Relaxed surfaces of Ti3BeO (Cmcm)

Miller indices refer to the conventional cell with roughly a = 3.0 Å, b = 10.2 Å, c = 7.8 Å. A slab's termination, or an adsorbate's site, needn't be the most stable one. Unless it was free, the lattice is the bulk crystal's, which may come from another functional.

A (130) slab (10 Be, 10 O and 30 Ti atoms), relaxed in r2SCAN:
50
Lattice="6.851 0 0 0 7.954 0 0 0 24.8405" pbc="T T F"
Be 1.803 5.966 7.517
Ti 4.285 5.966 7.663
O 4.739 0.031 7.764
O 4.739 3.946 7.764
Ti 6.755 4.321 7.752
Ti 6.755 7.61 7.752
Ti 2.748 0.427 8.202
Ti 2.748 3.55 8.202
Be 0.749 1.989 8.28
Ti 5.124 1.989 8.357
Be 6.806 5.966 9.563
Ti 2.412 5.966 9.799
Ti 4.821 4.395 9.933
Ti 4.821 7.536 9.933
O 2.744 0.019 10.193
O 2.744 3.958 10.193
Ti 0.687 0.422 10.302
Ti 0.687 3.555 10.302
Ti 3.24 1.989 10.536
Be 5.612 1.989 10.722
Be 4.673 5.966 11.915
Ti 0.292 5.966 12.031
Ti 2.748 4.381 12.216
Ti 2.748 7.55 12.216
O 0.721 0 12.42
O 0.721 3.977 12.42
Ti 5.546 0.404 12.624
Ti 5.546 3.573 12.624
Ti 1.151 1.989 12.809
Be 3.621 1.989 12.925
Be 2.682 5.966 14.119
Ti 5.054 5.966 14.304
Ti 0.756 4.399 14.538
Ti 0.756 7.532 14.538
O 5.549 3.996 14.648
O 5.549 7.935 14.648
Ti 3.472 0.418 14.908
Ti 3.472 3.559 14.908
Ti 5.882 1.989 15.041
Be 1.487 1.989 15.278
Ti 3.17 5.966 16.484
Ti 5.546 4.404 16.638
Be 0.693 5.966 16.561
Ti 5.546 7.527 16.638
Ti 1.539 0.344 17.089
Ti 1.539 3.633 17.089
O 3.555 4.008 17.076
O 3.555 7.923 17.076
Ti 4.009 1.989 17.178
Be 6.49 1.989 17.323

A (010) slab (12 Be, 12 O and 36 Ti atoms), relaxed in r2SCAN:
60
Lattice="6.1096 0 0 0 7.954 0 0 0 29.979" pbc="T T F"
O 0.001 4.069 7.498
O 0.001 7.862 7.498
Ti 0.002 5.966 7.861
Ti 3.055 5.966 8.389
Ti 1.462 0.396 8.672
Ti 4.648 0.394 8.669
Ti 1.462 3.581 8.672
Ti 4.648 3.583 8.669
Be 3.059 1.989 9.933
Be 1.267 5.966 9.911
Be 4.843 5.966 9.91
Be 6.106 1.989 9.972
Ti 3.055 4.457 10.986
Ti 3.055 7.474 10.986
Ti 6.109 4.294 11.1
Ti 6.109 7.637 11.1
Ti 1.559 1.989 11.876
Ti 4.551 1.989 11.885
O 1.541 3.982 12.442
O 4.569 3.983 12.442
O 1.541 7.949 12.442
O 4.569 7.948 12.442
Ti 1.554 5.966 13.02
Ti 4.555 5.966 13.016
Ti 0.003 0.399 13.818
Ti 3.053 0.403 13.803
Ti 0.003 3.578 13.818
Ti 3.053 3.574 13.803
Be 3.062 5.966 14.941
Be 6.103 5.966 14.922
Be 4.575 1.989 15.038
Be 1.535 1.989 15.057
Ti 1.524 4.376 16.161
Ti 4.584 4.38 16.176
Ti 1.524 7.555 16.161
Ti 4.584 7.551 16.176
Ti 3.082 1.989 16.963
Ti 6.083 1.989 16.96
O 3.068 0.006 17.537
O 6.096 0.005 17.538
O 3.068 3.971 17.537
O 6.096 3.972 17.538
Ti 3.086 5.966 18.094
Ti 6.078 5.966 18.103
Ti 1.528 0.317 18.88
Ti 1.528 3.66 18.88
Ti 4.582 0.48 18.993
Ti 4.582 3.497 18.993
Be 1.532 5.966 20.007
Be 4.578 5.966 20.046
Be 0.26 1.989 20.068
Be 2.794 1.989 20.069
Ti 0.066 4.373 21.307
Ti 2.989 4.371 21.31
Ti 0.066 7.558 21.307
Ti 2.989 7.56 21.31
Ti 4.582 1.989 21.59
Ti 1.526 1.989 22.118
O 1.526 0.092 22.481
O 1.526 3.885 22.481

A (131) slab (10 Be, 10 O and 30 Ti atoms), relaxed in r2SCAN with the first 20 atoms held:
50
Lattice="6.851 0 0 2.0432 8.2718 0 0 0 25.0233" pbc="T T F"
Ti 0.717 1.777 10.846
Ti 8.002 7.584 10.774
O 5.529 1.33 10.948
Be 3.592 7.545 10.91
Ti 3.491 0.883 11.05
Be 2.658 3.387 10.986
Ti 5.099 3.349 11.122
Ti 7.568 4.829 11.717
O 5.529 5.154 12.04
Ti 3.491 5.48 12.362
Ti 5.524 1.154 13.03
Ti 5.959 6.96 12.958
O 3.486 0.707 13.132
Be 8.4 6.922 13.094
Ti 1.447 0.26 13.233
Be 7.466 2.764 13.17
Ti 3.056 2.725 13.306
Ti 5.524 4.205 13.901
O 3.486 4.531 14.224
Ti 1.447 4.857 14.546
Ti 4.642 6.069 7.576
O 2.763 6.591 7.687
Ti 7.643 6.687 8.102
O 0.691 1.981 8.639
Be 5.596 8.171 8.594
Ti 2.72 2.378 8.741
Ti 3.113 8.243 8.714
Ti 5.521 1.454 8.927
Be 4.661 3.974 8.855
Ti 7.092 3.943 9.001
Ti 2.751 5.419 9.502
O 7.54 5.76 9.882
Ti 5.503 6.124 10.107
Ti 3.89 6.319 15.147
O 1.471 0.083 15.269
Ti 3.517 0.559 15.26
Be 5.49 2.173 15.25
Be 6.361 6.285 15.274
Ti 8.314 7.907 15.402
Ti 1.044 2.121 15.635
Ti 3.518 3.513 16.056
O 1.495 3.962 16.44
Ti 6.314 4.216 16.648
Ti 1.904 5.771 17.185
Ti 3.501 8.11 17.282
Be 4.381 5.647 17.378
Be 3.296 1.407 17.503
Ti 5.724 1.417 17.45
Ti 6.286 7.301 17.502
O 8.32 7.717 17.637

A (001) slab (4 Be, 4 O and 12 Ti atoms), relaxed in r2SCAN with the first 7 atoms held:
20
Lattice="3.0548 0 0 1.5274 5.093 0 0 0 29.0214" pbc="T T F"
O 0 0 11.729
Ti 3.055 3.725 12.131
Ti 3.055 0.578 13.717
Be 1.527 2.488 13.717
Ti 3.055 3.725 15.304
O 0 0 15.706
Ti 1.527 1.368 16.108
Ti 3.055 3.672 7.502
O 1.527 5.056 7.64
Ti 1.527 1.318 8.151
Be 3.055 2.558 9.725
Ti 1.527 4.505 9.733
Ti 1.527 1.367 11.34
Be 3.055 2.612 17.695
Ti 1.527 4.521 17.691
Ti 1.527 1.373 19.304
O 3.055 0.006 19.65
Ti 3.055 3.716 20.082
Ti 3.055 0.433 21.661
Be 1.527 2.501 21.669
